Relaxed structures: NiGaF6

Films of NiGaF6 with (10-10) faces were cut to different thicknesses. Each has the bulk's composition, and bare surfaces. The in-plane lattice was held at the bulk's, and all atoms relaxed.

NiGaF6 (R-3), spin-polarized, relaxed in r2SCAN:
{"group": "R-3", "cell": {"a": 4.91, "c": 13.065}, "sites": [["F", "18f", 0.0006, 0.6283, 0.2498], ["Ga", "3b", 0, 0, 0.5], ["Ni", "3a", 0, 0, 0]]}

The (10-10) surface of NiGaF6 (R-3), 4.2 Å film, spin-polarized, relaxed in r2SCAN:
24
Lattice="13.0653 0 0 0 4.91 0 0 0 16.1737" pbc="T T F"
F 11.193 3.506 5.617
F 4.764 1.467 5.947
F 9.633 1.202 6.808
F 2.204 1.401 6.872
F 8.605 3.609 6.859
Ga 10.462 2.805 7.008
F 3.319 3.842 6.984
Ni 4.011 2.163 7.336
F 0.594 3.99 7.478
F 7.104 0.835 7.739
F 11.86 2.02 7.982
Ga 2.178 0 8.087
Ni 8.71 0 8.087
F 5.56 2.89 8.192
F 10.316 4.075 8.435
F 3.761 0.92 8.696
Ni 0.344 2.747 8.837
F 1.036 1.068 9.19
Ga 6.958 2.105 9.165
F 8.816 1.301 9.314
F 2.151 3.509 9.302
F 7.788 3.708 9.366
F 12.657 3.443 10.227
F 6.227 1.404 10.557

The (10-10) surface of NiGaF6 (R-3), 4.2 Å film, spin-polarized, relaxed in PBEsol:
24
Lattice="12.9804 0 0 0 4.8868 0 0 0 16.1737" pbc="T T F"
F 11.154 3.458 5.607
F 4.725 1.445 5.894
F 9.575 1.167 6.768
F 2.182 1.387 6.848
F 8.543 3.568 6.869
Ga 10.397 2.781 7.005
F 3.294 3.823 6.954
Ni 3.993 2.144 7.301
F 0.564 3.969 7.491
F 7.054 0.819 7.733
F 11.764 1.99 8.032
Ga 2.163 0 8.087
Ni 8.654 0 8.087
F 5.543 2.897 8.142
F 10.253 4.068 8.441
F 3.762 0.918 8.682
Ni 0.333 2.743 8.873
F 1.033 1.064 9.22
Ga 6.91 2.105 9.169
F 8.764 1.319 9.304
F 2.145 3.5 9.325
F 7.732 3.72 9.406
F 12.583 3.442 10.28
F 6.153 1.429 10.567

The (10-10) surface of NiGaF6 (R-3), 5.6 Å film, spin-polarized, relaxed in r2SCAN:
32
Lattice="13.0653 0 0 0 4.91 0 0 0 17.5844" pbc="T T F"
F 4.667 1.858 5.6
F 11.803 3.087 5.597
F 9.964 0.896 6.618
F 7.82 4.268 6.609
F 0.998 0.794 6.804
Ga 11.024 2.317 6.904
F 3.147 4.088 6.874
Ni 4.179 2.602 7.056
Ni 8.726 0.003 7.901
F 9.937 3.413 7.861
F 7.628 1.53 7.975
Ga 1.902 0.077 8.126
F 5.554 3.157 8.124
F 3.224 1.526 8.172
F 12.021 1.71 8.318
F 0.964 3.385 8.337
F 7.746 3.98 9.248
F 9.754 0.745 9.266
F 5.486 0.929 9.413
Ga 6.809 2.378 9.459
F 3.156 4.208 9.461
F 1.082 0.925 9.609
Ni 13.05 2.452 9.683
F 11.839 3.952 9.724
Ni 4.531 4.763 10.528
Ga 10.751 0.138 10.68
F 5.563 3.277 10.71
F 7.712 1.661 10.78
F 11.811 1.559 10.966
F 0.89 3.097 10.975
F 4.044 0.597 11.985
F 9.972 4.278 11.987

The (10-10) surface of NiGaF6 (R-3), 5.6 Å film, spin-polarized, relaxed in PBEsol:
32
Lattice="12.9804 0 0 0 4.8868 0 0 0 17.5844" pbc="T T F"
F 4.69 1.869 5.533
F 11.739 3.078 5.565
F 9.899 0.887 6.591
F 7.766 4.235 6.619
F 0.996 0.784 6.761
F 3.149 4.074 6.843
Ga 10.962 2.312 6.883
Ni 4.193 2.584 7.001
F 9.88 3.4 7.874
Ni 8.673 4.885 7.911
F 7.565 1.501 7.973
Ga 1.901 0.089 8.101
F 3.222 1.538 8.143
F 5.535 3.139 8.119
F 11.949 1.68 8.309
F 0.944 3.373 8.307
F 9.685 0.763 9.275
F 7.709 3.957 9.278
F 5.431 0.905 9.442
Ga 6.752 2.354 9.483
F 3.118 4.191 9.466
F 1.088 0.943 9.612
Ni 12.961 2.445 9.673
F 11.754 3.93 9.71
Ni 4.461 4.747 10.583
Ga 10.672 0.131 10.701
F 5.505 3.256 10.742
F 7.658 1.659 10.823
F 11.735 1.557 10.993
F 0.888 3.095 10.966
F 9.895 4.253 12.02
F 3.963 0.574 12.052

The (10-10) surface of NiGaF6 (R-3), 7.1 Å film, spin-polarized, relaxed in r2SCAN:
40
Lattice="13.0653 0 0 0 4.91 0 0 0 18.9952" pbc="T T F"
F 4.679 1.818 5.411
F 11.168 3.092 5.398
F 1.092 0.629 6.761
F 9.776 0.803 6.785
F 3.226 4.055 6.82
Ga 10.748 2.315 6.863
Ni 4.231 2.546 6.885
F 7.692 4.304 6.931
F 12.043 1.749 7.974
F 5.559 3.129 7.977
F 9.819 3.331 8.041
Ga 2.047 0.051 8.106
F 3.276 1.538 8.053
Ni 8.698 4.875 8.19
F 7.689 1.572 8.328
F 1.101 3.293 8.333
F 9.851 0.608 9.512
F 5.443 0.927 9.499
F 1.047 0.954 9.49
Ni 0 2.455 9.498
Ga 6.533 2.455 9.498
F 7.622 3.983 9.497
F 12.019 3.956 9.505
F 3.215 4.302 9.483
F 11.965 1.617 10.662
F 5.376 3.338 10.667
Ni 4.367 0.035 10.805
F 9.789 3.372 10.942
Ga 11.018 4.859 10.89
F 3.247 1.579 10.955
F 7.507 1.781 11.019
F 1.022 3.161 11.021
F 5.373 0.606 12.064
Ni 8.834 2.364 12.111
Ga 2.317 2.595 12.133
F 9.839 0.855 12.175
F 3.289 4.107 12.21
F 11.973 4.281 12.234
F 1.898 1.818 13.597
F 8.386 3.092 13.584

The (10-10) surface of NiGaF6 (R-3), 7.1 Å film, spin-polarized, relaxed in PBEsol:
40
Lattice="12.9804 0 0 0 4.8868 0 0 0 18.9952" pbc="T T F"
F 4.711 1.812 5.35
F 11.109 3.086 5.363
F 1.103 0.624 6.715
F 9.717 0.793 6.747
Ga 10.693 2.314 6.837
Ni 4.237 2.513 6.828
F 3.218 4.023 6.788
F 7.645 4.282 6.915
F 3.293 1.526 8.036
F 11.981 1.724 7.957
F 5.528 3.126 7.967
F 9.761 3.317 8.041
Ga 2.043 0.052 8.083
Ni 8.652 4.855 8.177
F 7.641 1.562 8.296
F 1.094 3.273 8.307
F 9.787 0.619 9.5
F 1.048 0.947 9.49
F 5.407 0.906 9.505
Ni 0 2.443 9.498
Ga 6.49 2.443 9.498
F 11.932 3.94 9.505
F 7.574 3.981 9.49
F 3.193 4.268 9.495
F 11.886 1.614 10.688
F 5.339 3.325 10.699
Ni 4.328 0.032 10.818
Ga 10.937 4.835 10.913
F 3.219 1.57 10.954
F 7.452 1.761 11.028
F 0.999 3.163 11.038
F 9.687 3.361 10.959
F 5.336 0.605 12.08
F 9.763 0.863 12.207
Ni 8.743 2.374 12.168
Ga 2.287 2.573 12.158
F 3.263 4.094 12.249
F 11.877 4.263 12.281
F 1.871 1.801 13.632
F 8.269 3.075 13.646
